Relaxed structures from a DFT study of the gas-phase abstraction ZnCl2 + SiH3 → ZnCl + SiH3Cl

They can include metastable forms and fragments. Learned potentials proposed many of the starting structures.

The reactants' complex (2 Cl, 3 H, 1 Si and 1 Zn atoms, doublet), relaxed in ωB97X-D3(BJ):
7
pbc="F F F"
Zn -0.07 -1.226 -1.012
Cl -1.822 -1.076 -2.184
Cl 1.766 -1.99 -0.261
Si 0.01 0.85 0.671
H 0.002 0.21 2.006
H 1.288 1.523 0.348
H -1.175 1.708 0.432
